Relaxed structures from a DFT study of the reaction PH* → P* + H* (decomposition of an adsorbed fragment; the group's H moves to a surface Si atom that is bonded to its site) bridging neighbouring atoms of two dimers in one row (Si and Si) on otherwise clean Si(001)-2×1

They can include metastable forms and reference structures, such as a clean host or a free molecule. Learned potentials proposed many of the starting structures, and made any amorphous part.

A slab (H33PSi112), relaxed in r2SCAN+rVV10 with the first 64 atoms held:
146
Lattice="15.3748 0 0 0 15.3748 0 0 0 22.5" pbc="T T F"
H 1.922 0.789 6
H 5.766 0.789 6
H 9.609 0.789 6
H 13.453 0.789 6
H 1.922 3.055 6
H 5.766 3.055 6
H 9.609 3.055 6
H 13.453 3.055 6
H 1.922 4.633 6
H 5.766 4.633 6
H 9.609 4.633 6
H 13.453 4.633 6
H 1.922 6.899 6
H 5.766 6.899 6
H 9.609 6.899 6
H 13.453 6.899 6
H 1.922 8.476 6
H 5.766 8.476 6
H 9.609 8.476 6
H 13.453 8.476 6
H 1.922 10.742 6
H 5.766 10.742 6
H 9.609 10.742 6
H 13.453 10.742 6
H 1.922 12.32 6
H 5.766 12.32 6
H 9.609 12.32 6
H 13.453 12.32 6
H 1.922 14.586 6
H 5.766 14.586 6
H 9.609 14.586 6
H 13.453 14.586 6
Si 1.922 1.922 6.968
Si 5.766 1.922 6.968
Si 9.609 1.922 6.968
Si 13.453 1.922 6.968
Si 1.922 5.766 6.968
Si 5.766 5.766 6.968
Si 9.609 5.766 6.968
Si 13.453 5.766 6.968
Si 1.922 9.609 6.968
Si 5.766 9.609 6.968
Si 9.609 9.609 6.968
Si 13.453 9.609 6.968
Si 1.922 13.453 6.968
Si 5.766 13.453 6.968
Si 9.609 13.453 6.968
Si 13.453 13.453 6.968
Si 0 1.922 8.327
Si 3.844 1.922 8.327
Si 7.687 1.922 8.327
Si 11.531 1.922 8.327
Si 0 5.766 8.327
Si 3.844 5.766 8.327
Si 7.687 5.766 8.327
Si 11.531 5.766 8.327
Si 0 9.609 8.327
Si 3.844 9.609 8.327
Si 7.687 9.609 8.327
Si 11.531 9.609 8.327
Si 0 13.453 8.327
Si 3.844 13.453 8.327
Si 7.687 13.453 8.327
Si 11.531 13.453 8.327
Si 3.905 -0.001 9.684
Si 7.672 0 9.686
Si 15.349 0 9.687
Si 3.863 3.845 9.692
Si 7.629 3.847 9.688
Si 11.537 3.849 9.696
Si 15.309 3.844 9.682
Si 3.89 7.679 9.664
Si 7.678 7.687 9.681
Si 11.593 7.686 9.687
Si 15.35 7.687 9.684
Si 3.853 11.536 9.673
Si 7.648 11.528 9.681
Si 11.574 11.534 9.676
Si 15.317 11.532 9.679
Si 11.577 15.371 9.697
Si 1.948 0.002 10.937
Si 1.888 3.843 10.943
Si 1.947 7.683 10.935
Si 1.895 11.534 10.942
Si 9.612 11.553 10.937
Si 9.618 0.001 10.974
Si 9.569 3.869 10.971
Si 9.635 7.687 10.959
Si 5.798 0 11.141
Si 13.425 3.848 11.142
Si 5.775 7.655 11.097
Si 5.738 11.545 11.103
Si 13.446 11.53 11.144
Si 5.746 3.843 11.152
Si 13.482 7.689 11.15
Si 13.472 15.371 11.151
Si 9.832 9.639 12.232
Si 1.922 1.92 12.27
Si 9.597 1.935 12.28
Si 1.921 5.767 12.268
Si 9.593 5.786 12.321
Si 1.939 9.605 12.259
Si 9.648 13.445 12.298
Si 1.921 13.457 12.267
Si 5.692 9.596 12.442
Si 13.45 1.927 12.549
Si 5.752 13.439 12.541
Si 5.771 1.917 12.56
Si 5.77 5.773 12.564
Si 13.446 5.765 12.555
Si 13.474 9.611 12.556
Si 13.441 13.448 12.557
Si 7.817 9.51 13.457
Si 3.74 1.809 13.804
Si 11.419 1.854 13.795
Si 0.105 2.024 13.804
Si 7.794 2.029 13.82
Si 0.106 5.658 13.807
Si 3.737 5.871 13.799
Si 11.432 5.902 13.827
Si 3.744 9.489 13.808
Si 0.13 9.71 13.795
Si 0.104 13.342 13.799
Si 7.778 13.369 13.804
Si 11.423 13.418 13.821
Si 3.736 13.567 13.8
Si 7.781 5.689 13.86
Si 11.492 9.608 13.855
Si 2.862 3.84 14.537
Si 10.531 3.883 14.542
Si 1.007 7.681 14.541
Si 2.868 11.532 14.528
Si 0.99 15.369 14.538
Si 8.721 0.007 14.555
Si 8.702 7.703 14.708
Si 8.8 11.429 14.721
Si 10.932 15.345 15.145
Si 0.65 11.525 15.25
Si 11.079 11.519 15.209
Si 3.217 0 15.27
Si 0.64 3.84 15.255
Si 8.313 3.846 15.272
Si 3.237 7.676 15.276
Si 11.007 7.744 15.281
H 6.42 9.719 15.71
P 7.838 9.635 15.854

A slab (H33PSi112), relaxed in r2SCAN+rVV10 with the first 64 atoms held:
146
Lattice="15.3748 0 0 0 15.3748 0 0 0 25" pbc="T T F"
H 1.922 0.789 6
H 5.766 0.789 6
H 9.609 0.789 6
H 13.453 0.789 6
H 1.922 3.055 6
H 5.766 3.055 6
H 9.609 3.055 6
H 13.453 3.055 6
H 1.922 4.633 6
H 5.766 4.633 6
H 9.609 4.633 6
H 13.453 4.633 6
H 1.922 6.899 6
H 5.766 6.899 6
H 9.609 6.899 6
H 13.453 6.899 6
H 1.922 8.476 6
H 5.766 8.476 6
H 9.609 8.476 6
H 13.453 8.476 6
H 1.922 10.742 6
H 5.766 10.742 6
H 9.609 10.742 6
H 13.453 10.742 6
H 1.922 12.32 6
H 5.766 12.32 6
H 9.609 12.32 6
H 13.453 12.32 6
H 1.922 14.586 6
H 5.766 14.586 6
H 9.609 14.586 6
H 13.453 14.586 6
Si 1.922 1.922 6.968
Si 5.766 1.922 6.968
Si 9.609 1.922 6.968
Si 13.453 1.922 6.968
Si 1.922 5.766 6.968
Si 5.766 5.766 6.968
Si 9.609 5.766 6.968
Si 13.453 5.766 6.968
Si 1.922 9.609 6.968
Si 5.766 9.609 6.968
Si 9.609 9.609 6.968
Si 13.453 9.609 6.968
Si 1.922 13.453 6.968
Si 5.766 13.453 6.968
Si 9.609 13.453 6.968
Si 13.453 13.453 6.968
Si 0 1.922 8.327
Si 3.844 1.922 8.327
Si 7.687 1.922 8.327
Si 11.531 1.922 8.327
Si 0 5.766 8.327
Si 3.844 5.766 8.327
Si 7.687 5.766 8.327
Si 11.531 5.766 8.327
Si 0 9.609 8.327
Si 3.844 9.609 8.327
Si 7.687 9.609 8.327
Si 11.531 9.609 8.327
Si 0 13.453 8.327
Si 3.844 13.453 8.327
Si 7.687 13.453 8.327
Si 11.531 13.453 8.327
Si 3.903 0.003 9.678
Si 7.674 0.001 9.688
Si 11.587 -0.001 9.689
Si 15.353 0.001 9.688
Si 3.865 3.844 9.687
Si 7.628 3.843 9.681
Si 11.553 3.84 9.678
Si 15.317 3.842 9.678
Si 3.903 7.685 9.678
Si 7.672 7.689 9.689
Si 11.575 7.689 9.692
Si 15.355 7.686 9.684
Si 3.857 11.534 9.678
Si 7.638 11.527 9.689
Si 11.546 11.528 9.689
Si 15.317 11.535 9.673
Si 1.951 0.003 10.939
Si 1.894 3.844 10.94
Si 9.588 3.835 10.931
Si 1.95 7.686 10.938
Si 1.891 11.536 10.937
Si 9.625 7.693 10.975
Si 9.587 11.511 10.972
Si 9.635 15.363 10.961
Si 5.789 0.013 11.132
Si 13.476 0 11.147
Si 5.743 3.848 11.144
Si 13.431 3.838 11.131
Si 5.787 7.684 11.133
Si 13.473 7.689 11.134
Si 5.735 11.543 11.122
Si 13.438 11.549 11.124
Si 1.924 1.924 12.268
Si 9.607 1.923 12.278
Si 9.579 5.747 12.259
Si 1.925 5.766 12.267
Si 1.92 9.612 12.259
Si 9.612 9.592 12.338
Si 9.644 13.436 12.28
Si 1.919 13.456 12.265
Si 13.466 5.759 12.533
Si 5.734 9.622 12.512
Si 13.479 9.626 12.513
Si 5.746 13.465 12.527
Si 5.77 1.926 12.554
Si 13.452 1.927 12.553
Si 5.777 5.768 12.555
Si 13.443 13.456 12.558
Si 3.74 1.822 13.804
Si 11.426 1.814 13.814
Si 0.107 2.031 13.804
Si 7.792 2.044 13.821
Si 0.109 5.656 13.802
Si 7.816 5.668 13.803
Si 11.424 5.767 13.765
Si 3.744 5.877 13.8
Si 3.73 9.507 13.791
Si 7.727 9.635 13.787
Si 11.484 9.646 13.784
Si 0.11 9.724 13.792
Si 0.103 13.349 13.798
Si 7.775 13.419 13.765
Si 11.415 13.502 13.814
Si 3.733 13.569 13.801
Si 0.99 0.001 14.536
Si 8.715 0.031 14.535
Si 2.857 3.851 14.539
Si 0.988 7.691 14.528
Si 2.852 11.537 14.529
Si 10.476 3.801 14.563
Si 8.347 7.677 14.905
Si 10.815 7.719 14.923
Si 8.459 11.525 14.959
Si 10.856 11.549 15.016
Si 10.929 15.354 15.235
Si 3.214 0.007 15.261
Si 0.631 3.845 15.263
Si 8.262 3.858 15.294
Si 3.212 7.693 15.252
Si 0.63 11.535 15.255
H 11.358 11.54 16.418
P 9.572 8.059 16.677

A slab (H33PSi112), relaxed in r2SCAN+rVV10 with the first 64 atoms held:
146
Lattice="15.3748 0 0 0 15.3748 0 0 0 25" pbc="T T F"
H 1.922 0.789 6
H 5.766 0.789 6
H 9.609 0.789 6
H 13.453 0.789 6
H 1.922 3.055 6
H 5.766 3.055 6
H 9.609 3.055 6
H 13.453 3.055 6
H 1.922 4.633 6
H 5.766 4.633 6
H 9.609 4.633 6
H 13.453 4.633 6
H 1.922 6.899 6
H 5.766 6.899 6
H 9.609 6.899 6
H 13.453 6.899 6
H 1.922 8.476 6
H 5.766 8.476 6
H 9.609 8.476 6
H 13.453 8.476 6
H 1.922 10.742 6
H 5.766 10.742 6
H 9.609 10.742 6
H 13.453 10.742 6
H 1.922 12.32 6
H 5.766 12.32 6
H 9.609 12.32 6
H 13.453 12.32 6
H 1.922 14.586 6
H 5.766 14.586 6
H 9.609 14.586 6
H 13.453 14.586 6
Si 1.922 1.922 6.968
Si 5.766 1.922 6.968
Si 9.609 1.922 6.968
Si 13.453 1.922 6.968
Si 1.922 5.766 6.968
Si 5.766 5.766 6.968
Si 9.609 5.766 6.968
Si 13.453 5.766 6.968
Si 1.922 9.609 6.968
Si 5.766 9.609 6.968
Si 9.609 9.609 6.968
Si 13.453 9.609 6.968
Si 1.922 13.453 6.968
Si 5.766 13.453 6.968
Si 9.609 13.453 6.968
Si 13.453 13.453 6.968
Si 0 1.922 8.327
Si 3.844 1.922 8.327
Si 7.687 1.922 8.327
Si 11.531 1.922 8.327
Si 0 5.766 8.327
Si 3.844 5.766 8.327
Si 7.687 5.766 8.327
Si 11.531 5.766 8.327
Si 0 9.609 8.327
Si 3.844 9.609 8.327
Si 7.687 9.609 8.327
Si 11.531 9.609 8.327
Si 0 13.453 8.327
Si 3.844 13.453 8.327
Si 7.687 13.453 8.327
Si 11.531 13.453 8.327
Si 3.906 -0.001 9.684
Si 7.672 0 9.686
Si 15.349 0 9.687
Si 3.863 3.845 9.692
Si 7.629 3.847 9.687
Si 11.537 3.849 9.697
Si 15.309 3.844 9.682
Si 3.89 7.679 9.664
Si 7.678 7.687 9.681
Si 11.592 7.686 9.688
Si 15.35 7.687 9.685
Si 3.853 11.536 9.673
Si 7.648 11.528 9.681
Si 11.574 11.534 9.677
Si 15.317 11.531 9.679
Si 11.577 15.371 9.697
Si 1.948 0.002 10.937
Si 1.888 3.842 10.943
Si 1.948 7.682 10.934
Si 1.895 11.533 10.942
Si 9.612 11.554 10.937
Si 9.618 0.001 10.973
Si 9.569 3.87 10.97
Si 9.635 7.688 10.96
Si 5.798 0 11.14
Si 13.425 3.848 11.143
Si 5.775 7.655 11.096
Si 5.738 11.545 11.102
Si 13.446 11.529 11.144
Si 5.746 3.842 11.151
Si 13.481 7.689 11.151
Si 13.473 15.372 11.151
Si 9.831 9.641 12.232
Si 1.922 1.92 12.27
Si 9.597 1.936 12.279
Si 1.921 5.766 12.268
Si 9.592 5.787 12.321
Si 1.939 9.604 12.259
Si 9.647 13.446 12.299
Si 1.921 13.457 12.266
Si 5.692 9.596 12.441
Si 5.753 13.439 12.54
Si 5.772 1.916 12.558
Si 13.45 1.928 12.551
Si 5.77 5.772 12.562
Si 13.446 5.765 12.557
Si 13.474 9.611 12.557
Si 13.441 13.448 12.557
Si 7.816 9.508 13.456
Si 3.741 1.807 13.803
Si 11.417 1.855 13.796
Si 0.106 2.024 13.805
Si 7.794 2.029 13.819
Si 0.107 5.658 13.808
Si 3.739 5.872 13.797
Si 11.43 5.902 13.829
Si 3.744 9.488 13.807
Si 0.131 9.709 13.795
Si 0.104 13.343 13.8
Si 7.777 13.368 13.805
Si 11.423 13.419 13.822
Si 3.736 13.566 13.799
Si 7.78 5.686 13.86
Si 11.491 9.607 13.856
Si 2.867 3.838 14.536
Si 10.527 3.884 14.543
Si 1.01 7.68 14.541
Si 2.869 11.531 14.527
Si 0.991 15.369 14.538
Si 8.721 0.006 14.555
Si 8.698 7.701 14.706
Si 8.8 11.429 14.722
Si 10.931 15.345 15.146
Si 0.651 11.525 15.249
Si 11.079 11.52 15.208
Si 0.646 3.84 15.256
Si 8.307 3.845 15.274
Si 3.24 7.675 15.276
Si 11.002 7.745 15.282
Si 3.219 15.373 15.27
H 6.419 9.727 15.709
P 7.836 9.637 15.853

A slab (H35PSi112), relaxed in r2SCAN+rVV10 with the first 64 atoms held:
148
Lattice="15.3748 0 0 0 15.3748 0 0 0 25" pbc="T T F"
H 1.922 0.789 6
H 5.766 0.789 6
H 9.609 0.789 6
H 13.453 0.789 6
H 1.922 3.055 6
H 5.766 3.055 6
H 9.609 3.055 6
H 13.453 3.055 6
H 1.922 4.633 6
H 5.766 4.633 6
H 9.609 4.633 6
H 13.453 4.633 6
H 1.922 6.899 6
H 5.766 6.899 6
H 9.609 6.899 6
H 13.453 6.899 6
H 1.922 8.476 6
H 5.766 8.476 6
H 9.609 8.476 6
H 13.453 8.476 6
H 1.922 10.742 6
H 5.766 10.742 6
H 9.609 10.742 6
H 13.453 10.742 6
H 1.922 12.32 6
H 5.766 12.32 6
H 9.609 12.32 6
H 13.453 12.32 6
H 1.922 14.586 6
H 5.766 14.586 6
H 9.609 14.586 6
H 13.453 14.586 6
Si 1.922 1.922 6.968
Si 5.766 1.922 6.968
Si 9.609 1.922 6.968
Si 13.453 1.922 6.968
Si 1.922 5.766 6.968
Si 5.766 5.766 6.968
Si 9.609 5.766 6.968
Si 13.453 5.766 6.968
Si 1.922 9.609 6.968
Si 5.766 9.609 6.968
Si 9.609 9.609 6.968
Si 13.453 9.609 6.968
Si 1.922 13.453 6.968
Si 5.766 13.453 6.968
Si 9.609 13.453 6.968
Si 13.453 13.453 6.968
Si 0 1.922 8.327
Si 3.844 1.922 8.327
Si 7.687 1.922 8.327
Si 11.531 1.922 8.327
Si 0 5.766 8.327
Si 3.844 5.766 8.327
Si 7.687 5.766 8.327
Si 11.531 5.766 8.327
Si 0 9.609 8.327
Si 3.844 9.609 8.327
Si 7.687 9.609 8.327
Si 11.531 9.609 8.327
Si 0 13.453 8.327
Si 3.844 13.453 8.327
Si 7.687 13.453 8.327
Si 11.531 13.453 8.327
Si 15.341 -0.001 9.693
Si 3.868 3.847 9.697
Si 7.63 3.849 9.699
Si 15.306 3.844 9.684
Si 11.522 3.853 9.707
Si 3.898 7.678 9.667
Si 7.668 7.682 9.672
Si 11.615 7.672 9.66
Si 15.365 7.685 9.682
Si 3.857 11.539 9.674
Si 7.635 11.534 9.673
Si 11.58 11.549 9.66
Si 15.323 11.535 9.676
Si 3.905 15.372 9.69
Si 7.668 15.371 9.697
Si 11.56 15.364 9.71
Si 1.942 0.002 10.94
Si 1.887 3.843 10.941
Si 9.657 7.643 10.888
Si 1.957 7.684 10.941
Si 1.898 11.533 10.941
Si 9.616 11.577 10.888
Si 9.559 3.878 11.009
Si 9.603 15.346 11.01
Si 13.415 3.841 11.145
Si 5.776 7.659 11.109
Si 13.49 7.682 11.13
Si 13.445 11.545 11.13
Si 5.735 11.551 11.112
Si 5.749 3.855 11.169
Si 5.795 15.369 11.159
Si 13.458 15.368 11.16
Si 9.747 9.61 12.064
Si 1.914 1.922 12.27
Si 9.584 1.925 12.302
Si 1.916 5.764 12.269
Si 1.949 9.609 12.266
Si 1.911 13.455 12.267
Si 9.542 5.822 12.35
Si 5.738 9.603 12.445
Si 9.581 13.402 12.351
Si 13.453 5.768 12.55
Si 13.501 9.614 12.51
Si 5.76 1.922 12.565
Si 13.436 1.923 12.565
Si 5.779 5.784 12.594
Si 5.763 13.438 12.575
Si 13.426 13.444 12.577
Si 7.884 9.593 13.38
Si 11.453 9.617 13.681
Si 3.727 1.817 13.808
Si 11.404 1.827 13.827
Si 0.098 2.026 13.806
Si 7.777 2.019 13.838
Si 0.104 5.656 13.81
Si 11.42 5.834 13.804
Si 3.73 5.876 13.804
Si 3.77 9.502 13.801
Si 0.13 9.714 13.79
Si 0.097 13.341 13.806
Si 11.385 13.469 13.845
Si 3.725 13.565 13.799
Si 7.771 5.82 13.948
Si 7.745 13.296 13.926
Si 2.848 3.848 14.545
Si 1.001 7.685 14.535
Si 2.865 11.528 14.529
Si 0.983 15.37 14.54
Si 10.489 3.843 14.571
Si 8.667 15.354 14.595
Si 10.776 7.777 14.972
Si 8.382 7.96 14.952
Si 8.433 11.204 14.956
Si 10.821 11.47 14.973
Si 8.283 3.876 15.246
Si 10.885 15.349 15.217
Si 3.207 0.001 15.266
Si 0.623 3.84 15.265
Si 3.226 7.691 15.262
Si 0.642 11.523 15.256
H 6.448 9.606 16.217
H 11.329 7.828 16.357
H 11.341 11.371 16.368
P 7.82 9.595 16.619

A slab (H33PSi112), relaxed in r2SCAN+rVV10 with the first 64 atoms held:
146
Lattice="15.3748 0 0 0 15.3748 0 0 0 25" pbc="T T F"
H 1.922 0.789 6
H 5.766 0.789 6
H 9.609 0.789 6
H 13.453 0.789 6
H 1.922 3.055 6
H 5.766 3.055 6
H 9.609 3.055 6
H 13.453 3.055 6
H 1.922 4.633 6
H 5.766 4.633 6
H 9.609 4.633 6
H 13.453 4.633 6
H 1.922 6.899 6
H 5.766 6.899 6
H 9.609 6.899 6
H 13.453 6.899 6
H 1.922 8.476 6
H 5.766 8.476 6
H 9.609 8.476 6
H 13.453 8.476 6
H 1.922 10.742 6
H 5.766 10.742 6
H 9.609 10.742 6
H 13.453 10.742 6
H 1.922 12.32 6
H 5.766 12.32 6
H 9.609 12.32 6
H 13.453 12.32 6
H 1.922 14.586 6
H 5.766 14.586 6
H 9.609 14.586 6
H 13.453 14.586 6
Si 1.922 1.922 6.968
Si 5.766 1.922 6.968
Si 9.609 1.922 6.968
Si 13.453 1.922 6.968
Si 1.922 5.766 6.968
Si 5.766 5.766 6.968
Si 9.609 5.766 6.968
Si 13.453 5.766 6.968
Si 1.922 9.609 6.968
Si 5.766 9.609 6.968
Si 9.609 9.609 6.968
Si 13.453 9.609 6.968
Si 1.922 13.453 6.968
Si 5.766 13.453 6.968
Si 9.609 13.453 6.968
Si 13.453 13.453 6.968
Si 0 1.922 8.327
Si 3.844 1.922 8.327
Si 7.687 1.922 8.327
Si 11.531 1.922 8.327
Si 0 5.766 8.327
Si 3.844 5.766 8.327
Si 7.687 5.766 8.327
Si 11.531 5.766 8.327
Si 0 9.609 8.327
Si 3.844 9.609 8.327
Si 7.687 9.609 8.327
Si 11.531 9.609 8.327
Si 0 13.453 8.327
Si 3.844 13.453 8.327
Si 7.687 13.453 8.327
Si 11.531 13.453 8.327
Si 15.342 -0.001 9.691
Si 3.868 3.847 9.697
Si 15.307 3.844 9.682
Si 7.628 3.85 9.697
Si 11.521 3.853 9.707
Si 3.898 7.677 9.665
Si 7.67 7.681 9.676
Si 11.613 7.671 9.663
Si 15.367 7.685 9.681
Si 3.858 11.54 9.673
Si 7.638 11.533 9.677
Si 11.579 11.548 9.662
Si 15.324 11.536 9.676
Si 3.905 15.372 9.69
Si 7.666 15.371 9.696
Si 11.557 15.364 9.711
Si 1.943 0.002 10.939
Si 1.887 3.842 10.94
Si 9.659 7.637 10.898
Si 1.958 7.685 10.94
Si 1.899 11.533 10.94
Si 9.621 11.573 10.898
Si 9.557 3.876 11.007
Si 9.599 15.343 11.01
Si 13.417 3.841 11.141
Si 5.774 7.656 11.107
Si 13.491 7.683 11.128
Si 13.446 11.547 11.128
Si 5.734 11.553 11.111
Si 5.748 3.856 11.169
Si 5.794 15.371 11.158
Si 13.459 15.371 11.157
Si 9.743 9.604 12.077
Si 1.911 1.922 12.27
Si 9.577 1.923 12.294
Si 1.917 5.764 12.267
Si 1.95 9.609 12.265
Si 1.912 13.455 12.266
Si 9.539 5.817 12.363
Si 5.729 9.603 12.437
Si 9.578 13.398 12.361
Si 13.464 5.767 12.544
Si 13.511 9.616 12.507
Si 5.759 1.923 12.566
Si 13.438 1.926 12.56
Si 5.778 5.784 12.596
Si 5.763 13.44 12.574
Si 13.435 13.448 12.572
Si 7.866 9.593 13.376
Si 11.475 9.626 13.691
Si 3.725 1.816 13.806
Si 11.401 1.839 13.811
Si 0.096 2.028 13.808
Si 7.775 2.027 13.838
Si 0.108 5.656 13.81
Si 11.44 5.826 13.806
Si 3.729 5.876 13.803
Si 3.768 9.501 13.8
Si 0.135 9.718 13.792
Si 0.101 13.341 13.806
Si 11.401 13.492 13.842
Si 3.725 13.567 13.799
Si 7.741 13.297 13.93
Si 7.766 5.818 13.956
Si 2.845 3.847 14.542
Si 1 7.686 14.536
Si 2.866 11.529 14.528
Si 0.98 15.372 14.541
Si 10.489 3.851 14.568
Si 8.659 15.36 14.591
Si 10.752 7.77 14.906
Si 8.368 7.96 14.949
Si 8.427 11.204 14.95
Si 10.8 11.49 14.913
Si 10.88 15.368 15.201
Si 3.205 0.001 15.267
Si 0.621 3.84 15.269
Si 8.282 3.877 15.259
Si 3.225 7.691 15.262
Si 0.645 11.525 15.259
H 6.459 9.612 16.232
P 7.835 9.599 16.621

A slab (H33PSi112), relaxed in r2SCAN+rVV10 with the first 64 atoms held:
146
Lattice="15.3748 0 0 0 15.3748 0 0 0 25" pbc="T T F"
H 1.922 0.789 6
H 5.766 0.789 6
H 9.609 0.789 6
H 13.453 0.789 6
H 1.922 3.055 6
H 5.766 3.055 6
H 9.609 3.055 6
H 13.453 3.055 6
H 1.922 4.633 6
H 5.766 4.633 6
H 9.609 4.633 6
H 13.453 4.633 6
H 1.922 6.899 6
H 5.766 6.899 6
H 9.609 6.899 6
H 13.453 6.899 6
H 1.922 8.476 6
H 5.766 8.476 6
H 9.609 8.476 6
H 13.453 8.476 6
H 1.922 10.742 6
H 5.766 10.742 6
H 9.609 10.742 6
H 13.453 10.742 6
H 1.922 12.32 6
H 5.766 12.32 6
H 9.609 12.32 6
H 13.453 12.32 6
H 1.922 14.586 6
H 5.766 14.586 6
H 9.609 14.586 6
H 13.453 14.586 6
Si 1.922 1.922 6.968
Si 5.766 1.922 6.968
Si 9.609 1.922 6.968
Si 13.453 1.922 6.968
Si 1.922 5.766 6.968
Si 5.766 5.766 6.968
Si 9.609 5.766 6.968
Si 13.453 5.766 6.968
Si 1.922 9.609 6.968
Si 5.766 9.609 6.968
Si 9.609 9.609 6.968
Si 13.453 9.609 6.968
Si 1.922 13.453 6.968
Si 5.766 13.453 6.968
Si 9.609 13.453 6.968
Si 13.453 13.453 6.968
Si 0 1.922 8.327
Si 3.844 1.922 8.327
Si 7.687 1.922 8.327
Si 11.531 1.922 8.327
Si 0 5.766 8.327
Si 3.844 5.766 8.327
Si 7.687 5.766 8.327
Si 11.531 5.766 8.327
Si 0 9.609 8.327
Si 3.844 9.609 8.327
Si 7.687 9.609 8.327
Si 11.531 9.609 8.327
Si 0 13.453 8.327
Si 3.844 13.453 8.327
Si 7.687 13.453 8.327
Si 11.531 13.453 8.327
Si 7.663 -0.001 9.683
Si 3.886 3.847 9.705
Si 7.644 3.846 9.693
Si 15.319 3.845 9.678
Si 11.535 3.851 9.697
Si 3.877 7.681 9.667
Si 7.68 7.685 9.677
Si 11.571 7.684 9.68
Si 15.343 7.688 9.689
Si 3.878 11.542 9.659
Si 7.667 11.532 9.684
Si 11.558 11.531 9.672
Si 15.325 11.532 9.67
Si 3.909 15.366 9.698
Si 11.543 15.371 9.696
Si 15.346 15.373 9.691
Si 1.898 3.847 10.94
Si 1.916 11.534 10.911
Si 1.939 0.002 10.958
Si 9.581 3.872 10.991
Si 1.931 7.688 10.957
Si 9.631 7.688 10.966
Si 9.623 11.525 10.964
Si 9.592 15.349 10.992
Si 13.449 0.009 11.123
Si 13.434 3.853 11.128
Si 5.769 7.648 11.076
Si 13.46 7.674 11.129
Si 13.447 11.525 11.111
Si 5.752 11.568 11.094
Si 5.774 3.852 11.177
Si 5.804 15.37 11.16
Si 1.931 1.931 12.285
Si 9.554 1.923 12.279
Si 1.929 5.761 12.287
Si 9.59 5.797 12.336
Si 1.992 9.642 12.265
Si 9.755 9.607 12.275
Si 1.994 13.424 12.268
Si 9.593 13.419 12.329
Si 5.703 9.597 12.375
Si 13.455 1.93 12.528
Si 13.389 9.605 12.509
Si 13.39 13.453 12.499
Si 5.815 1.917 12.577
Si 5.817 5.796 12.582
Si 13.437 5.76 12.552
Si 5.831 13.44 12.575
Si 7.736 9.606 13.491
Si 0.047 9.572 13.723
Si 0.044 13.468 13.731
Si 3.77 1.824 13.798
Si 11.428 1.929 13.766
Si 0.097 2.042 13.807
Si 0.093 5.644 13.81
Si 3.769 5.869 13.799
Si 11.437 5.913 13.832
Si 3.793 9.534 13.779
Si 11.429 13.301 13.831
Si 3.789 13.522 13.789
Si 7.827 1.923 13.863
Si 7.822 5.826 13.911
Si 11.448 9.61 13.862
Si 7.832 13.399 13.905
Si 1.064 0.044 14.516
Si 2.885 3.846 14.545
Si 10.488 3.914 14.549
Si 1.082 7.631 14.517
Si 0.964 11.516 14.536
Si 10.5 15.312 14.543
Si 8.733 7.845 14.879
Si 8.741 11.374 14.871
Si 3.313 11.525 14.945
Si 8.286 3.861 15.195
Si 3.288 7.706 15.227
Si 3.266 15.359 15.22
Si 8.301 15.359 15.189
Si 0.653 3.843 15.254
Si 11.06 7.743 15.285
Si 11.068 11.474 15.293
P 7.574 9.614 15.741
H 3.58 11.512 16.411
